Relaxed structures from a DFT study of SiCl2 adsorbed on α-quartz SiO2(0001) with 9.7 geminal silanols per nm²

They can include metastable forms and reference structures, such as a clean host or a free molecule. Learned potentials proposed many of the starting structures, and made any amorphous part.

A slab (Cl2H28O84Si36), relaxed in r2SCAN+rVV10 with the first 56 atoms held:
150
Lattice="12.8783 0 0 -6.4392 11.153 0 0 0 30" pbc="T T F"
O 4.898 0.035 5
H 0.004 0.703 5.009
O 0.299 1.628 5
H 8.283 2.296 5.009
O 8.578 3.221 5
H 3.683 3.89 5.009
O 3.978 4.815 5
H -0.916 5.483 5.009
O -0.621 6.408 5
H 7.363 7.076 5.009
O 7.658 8.001 5
H 2.764 8.669 5.009
O 3.058 9.595 5
H -1.836 10.263 5.009
H 6.634 0.006 5.192
H 2.035 1.599 5.192
H 10.314 3.192 5.192
H 5.714 4.786 5.192
H 1.115 6.379 5.192
H -3.485 7.972 5.192
H 4.794 9.565 5.192
O 7.541 0.274 5.441
O 2.942 1.867 5.441
O -1.658 3.46 5.441
O 6.621 5.053 5.441
O 2.022 6.647 5.441
O -2.578 8.24 5.441
O 5.701 9.833 5.441
Si 4.106 0.968 6.098
Si -0.493 2.562 6.098
Si 7.786 4.155 6.098
Si 3.187 5.748 6.098
Si -1.413 7.341 6.098
Si 6.866 8.935 6.098
Si 2.267 10.528 6.098
O 9.677 0.513 6.697
O 5.077 2.107 6.697
O 0.478 3.7 6.697
O 8.757 5.293 6.697
O 4.157 6.887 6.697
O -0.442 8.48 6.697
O -5.042 10.073 6.697
O -0.869 1.538 7.291
O 7.41 3.131 7.291
O 2.81 4.724 7.291
O -1.789 6.317 7.291
O 6.49 7.911 7.291
O 1.891 9.504 7.291
O -2.709 11.097 7.291
Si 10.744 0.739 7.89
Si 6.144 2.333 7.89
Si 1.545 3.926 7.89
Si -3.054 5.519 7.89
Si 5.224 7.113 7.89
Si 0.625 8.706 7.89
Si -3.974 10.299 7.89
O 6.605 0.913 8.494
O 2.026 2.508 8.483
O 10.293 4.097 8.484
O 5.705 5.696 8.485
O 1.097 7.283 8.476
O -3.497 8.882 8.489
O 4.777 10.469 8.479
O 10.068 1.571 9.098
O 5.465 3.169 9.094
O 0.866 4.762 9.095
O 9.15 6.352 9.096
O 4.536 7.943 9.092
O -0.047 9.542 9.101
O -4.652 11.137 9.095
Si 1.756 1.48 9.699
Si 10.025 3.066 9.7
Si 5.427 4.663 9.696
Si 0.827 6.259 9.696
Si -3.768 7.845 9.698
Si 4.492 9.438 9.689
Si -0.092 11.035 9.712
O 4.901 0.078 10.408
O 0.307 1.703 10.374
O 8.569 3.265 10.37
O 3.972 4.879 10.361
O -0.623 6.478 10.373
O 7.647 8.047 10.355
O 3.043 9.652 10.363
O 7.497 0.131 10.823
O 2.901 1.713 10.817
O -1.713 3.307 10.819
O 6.565 4.89 10.822
O 1.973 6.506 10.809
O -2.638 8.08 10.831
O 5.633 9.667 10.812
Si 4.173 1.015 11.511
Si -0.402 2.645 11.483
Si 7.859 4.199 11.486
Si 3.269 5.819 11.472
Si -1.335 7.4 11.497
Si 6.93 8.977 11.461
Si 2.353 10.593 11.485
O 9.882 0.515 11.993
O 0.647 3.76 11.984
O 8.931 5.291 11.99
O 4.342 6.908 11.984
O -0.278 8.497 12.021
O -4.885 10.089 11.96
O 5.235 2.093 12.055
O 3.675 0.172 12.802
O -0.839 1.799 12.789
O 7.413 3.367 12.795
O 2.818 4.984 12.778
O -1.78 6.538 12.789
O 6.51 8.154 12.786
O 1.904 9.758 12.792
Si -3.929 10.315 13.241
Si 10.809 0.875 13.276
Si 6.176 2.466 13.324
Si 1.552 4.118 13.285
Si -3.023 5.628 13.278
Si 5.256 7.252 13.279
Si 0.659 8.858 13.298
O -3.153 9.063 13.882
O 5.162 10.763 13.931
O 6.936 1.226 14.028
O 2.248 2.848 14.009
O -2.274 4.377 13.977
O 5.992 6.003 13.99
O 1.409 7.608 13.996
H -3.57 8.21 14.135
H -5.974 10.905 14.15
H 10.2 3.52 14.21
H 5.585 5.135 14.192
H 0.992 6.747 14.205
H 4.743 9.904 14.155
H 6.525 0.367 14.252
H 8.93 1.526 14.315
O 9.885 1.718 14.322
O 5.282 3.393 14.332
H -0.319 4.806 14.302
O 0.631 5.018 14.292
H 7.984 6.332 14.307
O 8.94 6.519 14.303
H 3.396 7.984 14.298
O 4.351 8.174 14.283
O -0.231 9.767 14.323
H 4.346 3.149 14.425
H -1.179 9.569 14.381
O -5.004 10.931 14.382
H 1.78 2.44 14.761
Cl 3.676 0.573 16.097
Si -4.767 10.975 16.34
Cl 0.59 1.71 16.417

A slab (Cl2H28O84Si36), relaxed in r2SCAN+rVV10 with the first 56 atoms held:
150
Lattice="12.8783 0 0 -6.4392 11.153 0 0 0 30" pbc="T T F"
O 4.898 0.035 5
H 0.004 0.703 5.009
O 0.299 1.628 5
H 8.283 2.296 5.009
O 8.578 3.221 5
H 3.683 3.89 5.009
O 3.978 4.815 5
H -0.916 5.483 5.009
O -0.621 6.408 5
H 7.363 7.076 5.009
O 7.658 8.001 5
H 2.764 8.669 5.009
O 3.058 9.595 5
H -1.836 10.263 5.009
H 6.634 0.006 5.192
H 2.035 1.599 5.192
H 10.314 3.192 5.192
H 5.714 4.786 5.192
H 1.115 6.379 5.192
H -3.485 7.972 5.192
H 4.794 9.565 5.192
O 7.541 0.274 5.441
O 2.942 1.867 5.441
O -1.658 3.46 5.441
O 6.621 5.053 5.441
O 2.022 6.647 5.441
O -2.578 8.24 5.441
O 5.701 9.833 5.441
Si 4.106 0.968 6.098
Si -0.493 2.562 6.098
Si 7.786 4.155 6.098
Si 3.187 5.748 6.098
Si -1.413 7.341 6.098
Si 6.866 8.935 6.098
Si 2.267 10.528 6.098
O 9.677 0.513 6.697
O 5.077 2.107 6.697
O 0.478 3.7 6.697
O 8.757 5.293 6.697
O 4.157 6.887 6.697
O -0.442 8.48 6.697
O -5.042 10.073 6.697
O -0.869 1.538 7.291
O 7.41 3.131 7.291
O 2.81 4.724 7.291
O -1.789 6.317 7.291
O 6.49 7.911 7.291
O 1.891 9.504 7.291
O -2.709 11.097 7.291
Si 10.744 0.739 7.89
Si 6.144 2.333 7.89
Si 1.545 3.926 7.89
Si -3.054 5.519 7.89
Si 5.224 7.113 7.89
Si 0.625 8.706 7.89
Si -3.974 10.299 7.89
O 6.649 0.911 8.454
O 2 2.503 8.493
O 10.3 4.112 8.516
O 5.684 5.686 8.478
O 1.093 7.284 8.481
O -3.497 8.879 8.476
O 4.779 10.479 8.501
O 10.06 1.58 9.09
O 5.471 3.158 9.101
O 0.862 4.759 9.094
O 9.134 6.364 9.088
O 4.564 7.952 9.103
O -0.061 9.538 9.089
O -4.653 11.129 9.1
Si 1.732 1.47 9.708
Si 10.025 3.065 9.719
Si 5.421 4.657 9.696
Si 0.82 6.254 9.695
Si -3.77 7.858 9.697
Si 4.515 9.443 9.714
Si -0.095 11.041 9.664
O 4.881 0.14 10.285
O 0.281 1.656 10.394
O 8.573 3.274 10.399
O 3.962 4.844 10.363
O -0.628 6.46 10.378
O 7.672 8.105 10.394
O 3.05 9.631 10.374
O 7.467 0.105 10.806
O 2.868 1.714 10.831
O 6.568 4.911 10.807
O 1.97 6.491 10.804
O -2.622 8.095 10.808
O 5.647 9.692 10.848
O -1.72 3.266 10.857
Si 4.197 1.039 11.439
Si -0.433 2.561 11.528
Si 7.857 4.23 11.492
Si 3.255 5.788 11.47
Si -1.335 7.407 11.484
Si 6.957 9.023 11.518
Si 2.314 10.563 11.47
O 9.824 0.502 11.979
O 5.249 2.146 11.954
O 8.926 5.322 12.004
O 4.344 6.869 11.96
O -0.267 8.502 11.988
O 0.628 3.637 12.076
O -4.886 10.118 12.09
O 3.824 0.134 12.715
O -0.913 1.682 12.809
O 7.376 3.424 12.807
O 2.787 4.976 12.781
O -1.791 6.586 12.796
O 6.482 8.156 12.797
O 1.874 9.759 12.797
Si 10.62 0.955 13.3
Si 6.121 2.514 13.271
Si 1.57 4.06 13.328
Si -3.039 5.688 13.296
Si 5.207 7.286 13.265
Si 0.629 8.852 13.293
Si -3.855 10.439 13.309
O 6.87 1.262 13.98
O -2.298 4.452 14.023
O 1.392 7.603 13.984
O -3.144 9.152 13.977
O 2.367 2.857 14.051
O 5.863 6.073 14.097
O 4.222 8.282 14.132
H 4.407 9.841 14.068
H 6.467 0.398 14.189
H 8.728 1.71 14.213
O 9.681 1.931 14.195
H 10.142 3.603 14.234
H 5.477 5.183 14.22
H 0.995 6.733 14.197
H 3.277 8.029 14.16
H -3.579 8.298 14.185
H 2.006 1.973 14.282
H 4.229 3.191 14.279
O 5.184 3.402 14.266
O 0.66 4.985 14.323
H 7.968 6.414 14.334
O 8.921 6.598 14.299
H -1.235 9.53 14.324
O -0.284 9.742 14.31
O 4.605 10.818 14.264
O 1.873 0.273 14.387
H -0.288 4.77 14.367
H -5.159 11.032 15.051
Cl -0.561 1.642 16.118
Cl 6.541 9.586 16.184
Si 4.82 10.93 16.254

A slab (Cl2H28O84Si36), relaxed in r2SCAN+rVV10 with the first 56 atoms held:
150
Lattice="12.8783 0 0 -6.4392 11.153 0 0 0 30" pbc="T T F"
O 4.898 0.035 5
H 0.004 0.703 5.009
O 0.299 1.628 5
H 8.283 2.296 5.009
O 8.578 3.221 5
H 3.683 3.89 5.009
O 3.978 4.815 5
H -0.916 5.483 5.009
O -0.621 6.408 5
H 7.363 7.076 5.009
O 7.658 8.001 5
H 2.764 8.669 5.009
O 3.058 9.595 5
H -1.836 10.263 5.009
H 6.634 0.006 5.192
H 2.035 1.599 5.192
H 10.314 3.192 5.192
H 5.714 4.786 5.192
H 1.115 6.379 5.192
H -3.485 7.972 5.192
H 4.794 9.565 5.192
O 7.541 0.274 5.441
O 2.942 1.867 5.441
O -1.658 3.46 5.441
O 6.621 5.053 5.441
O 2.022 6.647 5.441
O -2.578 8.24 5.441
O 5.701 9.833 5.441
Si 4.106 0.968 6.098
Si -0.493 2.562 6.098
Si 7.786 4.155 6.098
Si 3.187 5.748 6.098
Si -1.413 7.341 6.098
Si 6.866 8.935 6.098
Si 2.267 10.528 6.098
O 9.677 0.513 6.697
O 5.077 2.107 6.697
O 0.478 3.7 6.697
O 8.757 5.293 6.697
O 4.157 6.887 6.697
O -0.442 8.48 6.697
O -5.042 10.073 6.697
O -0.869 1.538 7.291
O 7.41 3.131 7.291
O 2.81 4.724 7.291
O -1.789 6.317 7.291
O 6.49 7.911 7.291
O 1.891 9.504 7.291
O -2.709 11.097 7.291
Si 10.744 0.739 7.89
Si 6.144 2.333 7.89
Si 1.545 3.926 7.89
Si -3.054 5.519 7.89
Si 5.224 7.113 7.89
Si 0.625 8.706 7.89
Si -3.974 10.299 7.89
O 6.6 0.912 8.495
O 2.027 2.509 8.483
O 10.293 4.096 8.48
O 5.703 5.696 8.487
O 1.101 7.287 8.483
O -3.497 8.881 8.488
O 4.774 10.468 8.476
O 10.07 1.572 9.099
O 5.466 3.17 9.095
O 0.868 4.763 9.095
O 9.151 6.349 9.097
O 4.534 7.943 9.091
O -0.049 9.543 9.1
O -4.652 11.138 9.093
Si 1.756 1.48 9.698
Si 10.028 3.068 9.699
Si 5.429 4.663 9.699
Si 0.831 6.258 9.7
Si -3.769 7.843 9.696
Si 4.493 9.439 9.688
Si -0.091 11.034 9.713
O 7.642 8.036 10.347
O 4.904 0.074 10.418
O 0.307 1.704 10.373
O 8.576 3.272 10.376
O 3.976 4.876 10.371
O -0.621 6.475 10.372
O 3.046 9.654 10.369
O 7.502 0.135 10.819
O 2.9 1.709 10.817
O -1.705 3.315 10.812
O 6.569 4.891 10.822
O 1.975 6.497 10.819
O -2.638 8.079 10.828
O 5.639 9.67 10.804
Si 4.176 1.019 11.512
Si -0.4 2.648 11.481
Si 7.863 4.205 11.489
Si 3.273 5.814 11.485
Si -1.333 7.4 11.492
Si 6.932 8.974 11.451
Si 2.356 10.6 11.487
O -4.864 10.079 11.929
O 9.882 0.524 11.995
O 5.233 2.105 12.049
O 0.655 3.756 11.985
O 8.928 5.301 11.999
O 4.344 6.902 12.001
O -0.273 8.499 12.009
O 3.676 0.192 12.818
O -0.841 1.809 12.787
O 7.416 3.369 12.797
O 2.822 4.97 12.789
O -1.778 6.545 12.789
O 6.512 8.161 12.78
O 1.898 9.77 12.794
Si -3.932 10.318 13.22
Si 10.816 0.875 13.277
Si 6.175 2.474 13.319
Si 1.54 4.127 13.295
Si -3.024 5.642 13.285
Si 5.264 7.262 13.291
Si 0.655 8.863 13.29
O -3.145 9.082 13.88
O 5.187 10.763 13.903
O 6.921 1.228 14.027
O -2.275 4.389 13.98
O 6.01 6.015 13.996
O 1.404 7.617 13.995
O 2.209 2.867 14.068
H -5.985 10.908 14.141
H 6.513 0.363 14.231
H 10.203 3.531 14.219
H 5.601 5.154 14.211
H 0.983 6.758 14.203
H -3.562 8.233 14.153
H 4.779 9.921 14.196
H 8.941 1.517 14.328
O 9.894 1.71 14.332
O 5.273 3.393 14.329
H -0.341 4.831 14.286
O 0.61 5.043 14.278
H 7.996 6.361 14.336
O 8.952 6.542 14.311
H 3.398 7.993 14.3
O 4.354 8.178 14.291
H -1.203 9.548 14.333
O -0.256 9.765 14.305
O -5.002 10.958 14.339
H 4.322 3.198 14.363
H 1.689 2.474 14.794
Si -4.611 11.07 16.245
Cl 0.458 1.608 16.391
Cl 6.928 9.478 16.686

A slab (Cl2H28O84Si36), relaxed in r2SCAN+rVV10 with the first 56 atoms held:
150
Lattice="12.8783 0 0 -6.4392 11.153 0 0 0 30" pbc="T T F"
O 4.898 0.035 5
H 0.004 0.703 5.009
O 0.299 1.628 5
H 8.283 2.296 5.009
O 8.578 3.221 5
H 3.683 3.89 5.009
O 3.978 4.815 5
H -0.916 5.483 5.009
O -0.621 6.408 5
H 7.363 7.076 5.009
O 7.658 8.001 5
H 2.764 8.669 5.009
O 3.058 9.595 5
H -1.836 10.263 5.009
H 6.634 0.006 5.192
H 2.035 1.599 5.192
H 10.314 3.192 5.192
H 5.714 4.786 5.192
H 1.115 6.379 5.192
H -3.485 7.972 5.192
H 4.794 9.565 5.192
O 7.541 0.274 5.441
O 2.942 1.867 5.441
O -1.658 3.46 5.441
O 6.621 5.053 5.441
O 2.022 6.647 5.441
O -2.578 8.24 5.441
O 5.701 9.833 5.441
Si 4.106 0.968 6.098
Si -0.493 2.562 6.098
Si 7.786 4.155 6.098
Si 3.187 5.748 6.098
Si -1.413 7.341 6.098
Si 6.866 8.935 6.098
Si 2.267 10.528 6.098
O 9.677 0.513 6.697
O 5.077 2.107 6.697
O 0.478 3.7 6.697
O 8.757 5.293 6.697
O 4.157 6.887 6.697
O -0.442 8.48 6.697
O -5.042 10.073 6.697
O -0.869 1.538 7.291
O 7.41 3.131 7.291
O 2.81 4.724 7.291
O -1.789 6.317 7.291
O 6.49 7.911 7.291
O 1.891 9.504 7.291
O -2.709 11.097 7.291
Si 10.744 0.739 7.89
Si 6.144 2.333 7.89
Si 1.545 3.926 7.89
Si -3.054 5.519 7.89
Si 5.224 7.113 7.89
Si 0.625 8.706 7.89
Si -3.974 10.299 7.89
O 6.627 0.914 8.472
O 2.019 2.512 8.499
O 10.32 4.095 8.457
O 5.677 5.689 8.492
O 1.101 7.298 8.514
O -3.513 8.871 8.476
O 4.776 10.472 8.483
O 10.055 1.57 9.089
O 5.467 3.162 9.102
O 0.859 4.766 9.089
O 9.151 6.344 9.101
O 4.541 7.946 9.094
O -0.062 9.552 9.089
O -4.633 11.137 9.103
Si 1.755 1.476 9.711
Si 10.019 3.072 9.667
Si 5.414 4.657 9.708
Si 0.823 6.252 9.715
Si -3.778 7.843 9.694
Si 4.502 9.441 9.696
Si -0.085 11.047 9.695
O 8.56 3.316 10.303
O 4.917 0.147 10.385
O 0.287 1.659 10.366
O 3.963 4.841 10.396
O -0.629 6.463 10.393
O 7.639 8.028 10.357
O 3.054 9.65 10.377
O 7.501 0.132 10.807
O 2.885 1.726 10.846
O -1.73 3.292 10.802
O 6.553 4.905 10.827
O -2.634 8.099 10.806
O 5.649 9.673 10.809
O 1.957 6.45 10.854
Si 7.875 4.228 11.447
Si 4.199 1.06 11.511
Si -0.443 2.594 11.462
Si 3.247 5.753 11.524
Si -1.342 7.419 11.489
Si 6.938 8.97 11.47
Si 2.35 10.598 11.485
O 9.858 0.537 11.992
O 0.636 3.689 11.953
O 8.935 5.327 11.96
O -0.274 8.515 11.994
O -4.849 10.048 11.958
O 5.23 2.162 12.082
O 4.308 6.835 12.061
O 7.48 3.344 12.733
O 3.734 0.182 12.784
O -0.878 1.798 12.794
O 2.773 4.885 12.817
O -1.816 6.612 12.805
O 6.476 8.149 12.779
O 1.891 9.773 12.794
Si 10.758 0.89 13.296
Si 6.251 2.472 13.312
Si 1.43 4.128 13.277
Si -3.065 5.695 13.274
Si 5.247 7.245 13.318
Si 0.641 8.875 13.287
Si -3.983 10.473 13.258
O 6.972 1.184 13.967
O -2.31 4.448 13.981
O 6.025 6.027 14.041
O 1.381 7.63 14.003
O 5.081 10.792 13.983
O 1.484 0.335 14.113
H 1.668 1.847 14.082
O -3.334 9.26 14.096
H 0.544 0.085 14.208
H 6.541 0.329 14.177
O 1.893 2.841 14.218
H 10.168 3.584 14.201
O 0.505 5.101 14.19
H 0.94 6.781 14.204
H -3.721 8.371 14.22
H 4.68 9.928 14.205
H 8.891 1.569 14.319
O 9.842 1.782 14.308
H -0.442 4.865 14.256
H 5.657 5.152 14.281
H 7.922 6.367 14.283
O 8.874 6.582 14.27
H 3.384 7.97 14.334
O 4.337 8.166 14.315
H -1.226 9.597 14.336
O -0.273 9.78 14.297
O 5.513 3.419 14.414
H 4.996 2.956 15.1
Si 2.296 3.21 16.118
Cl 3.737 1.564 16.188
Cl 0.554 2.191 16.767
